Relaxed crystal structures

CrReO4 (P2/c), relaxed in r2SCAN+U:
{"group": "P2/c", "cell": {"a": 4.587, "b": 5.5, "c": 4.778, "beta": 91.82}, "sites": [["Re", "2e", 0, 0.1208, 0.25], ["Cr", "2f", 0.5, 0.621, 0.25], ["O", "4g", 0.2484, 0.8633, 0.4088], ["O", "4g", 0.2552, 0.3622, 0.4108]]}

CrReO4 (P-1), relaxed in r2SCAN+U:
{"group": "P-1", "cell": {"a": 4.569, "b": 5.472, "c": 4.895, "alpha": 93.59, "beta": 92.08, "gamma": 88.37}, "sites": [["Re", "2i", 0.0091, 0.131, 0.2189], ["Cr", "2i", 0.4933, 0.6321, 0.2602], ["O", "2i", 0.21, 0.8734, 0.4205], ["O", "2i", 0.7338, 0.8687, 0.0939], ["O", "2i", 0.2706, 0.3677, 0.3988], ["O", "2i", 0.7434, 0.3689, 0.0877]]}

Cr2ReO5 (C2/c), relaxed in r2SCANh:
{"group": "C2/c", "cell": {"a": 9.848, "b": 5.074, "c": 7.169, "beta": 111.46}, "sites": [["Re", "4a", 0, 0, 0], ["Cr", "8f", 0.1239, 0.4928, 0.211], ["O", "4e", 0, 0.8047, 0.25], ["O", "8f", 0.0826, 0.655, 0.9441], ["O", "8f", 0.1926, 0.1573, 0.1573]]}

CrOsO4 (P21/c), relaxed in r2SCANh:
{"group": "P2_1/c", "cell": {"a": 5.447, "b": 4.546, "c": 10.098, "beta": 96.78}, "sites": [["Os", "4e", 0.8637, -0.0043, 0.1262], ["Cr", "4e", 0.6227, -0.0022, 0.376], ["O", "4e", 0.1425, 0.8089, 0.0467], ["O", "4e", 0.6446, 0.8059, 0.5494], ["O", "4e", 0.9006, 0.8014, 0.2976], ["O", "4e", 0.6026, 0.1936, 0.1996]]}

CrWO4 (C2/m), relaxed in r2SCANh:
{"group": "C2/m", "cell": {"a": 9.266, "b": 5.789, "c": 4.646, "beta": 91.98}, "sites": [["W", "4g", 0, 0.2719, 0], ["Cr", "4i", 0.2408, 0, 0.5095], ["O", "8j", 0.1463, 0.2552, 0.2957], ["O", "4i", 0.094, 0, 0.8089], ["O", "4i", 0.3875, 0, 0.2157]]}
